Computed properties of Ti5Pt3 (P-4m2)

The starting structure is a guess, made by putting other elements into another crystal's structure, and relaxing or resizing it with learned potentials.

Method
VASP relaxed the cell in r2SCAN, with PBE PAW potentials (Ti_sv, Pt), a 500 eV cutoff, Gaussian smearing of 0.1 eV. That geometry also served for the hybrid HSE06 (VASP) and RPA@r2SCAN (VASP). A copy was also relaxed with PBEsol (VASP).

Computing times, on virtual CPUs of a shared AMD EPYC server
Method | k-points | One run
r2SCAN (VASP) | 8×8×7 | not given
r2SCAN (GPAW) | 8×8×7 | 4.8 min on 8 CPUs
PBEsol (VASP) | 8×8×7 | not given
MS-B86bl (VASP) | 8×8×7 | not given
HSE06 (VASP) | 6×6×6 | not given
RPA@r2SCAN (VASP) | n/a | not given
One run is the wall time to compute the 8-atom cell from scratch, at fixed geometry with those k-points, plus any analysis of its bands, orbitals and charges, which differs between methods. HSE06 (VASP) takes its exact exchange from every second k-point along each axis. The RPA's time for a cell covers about twenty starts of its program, on the primitive cell and several k-meshes, which count as one run.

The RPA's numerical error is about 5 meV per atom in a crystal with a clear gap and 15 in one without, or at times three times that, so it doesn't resolve smaller differences. HSE06 tends to make a metal's bands too wide and its moments too large, so a GGA is often nearer to measurement. The density of states is a broadened average over interpolated bands, and can be 20% or more from the value at the Fermi level itself.

Structure
The crystal is tetragonal (P-4m2). Its primitive cell in POSCAR format:
Ti5Pt3
1.0
4.9658 0 0
0 4.9658 0
0 0 5.0669
Ti Pt
5 3
Direct
0 0 0
0.2531 0.5 0.2655
0.5 0.7469 0.7345
0.7469 0.5 0.2655
0.5 0.2531 0.7345
0 0 0.5
0 0.5 0.7809
0.5 0 0.2191

Properties
Formation energy (eV/atom): r2SCAN gives −0.877, PBEsol gives −0.834, RPA@r2SCAN gives −0.792
Volume per atom (Å³): r2SCAN gives 15.62, PBEsol gives 15.22
Density of states at E_F (states/eV per atom): r2SCAN gives 0.69, HSE06 gives 0.40, PBEsol gives 0.75

It has no band gap in r2SCAN, and the states at the Fermi level are mainly Ti d. It has none in HSE06 either. The force field EAM disagrees on the volume per atom, giving 16.76 Å³. The hybrid HSE12s in the program VASP has no result, as it failed a test of convergence.

Stability
At 0 K, the machine-learned potential PET-MAD-S 1.6 finds no imaginary vibration in a supercell of 64 atoms.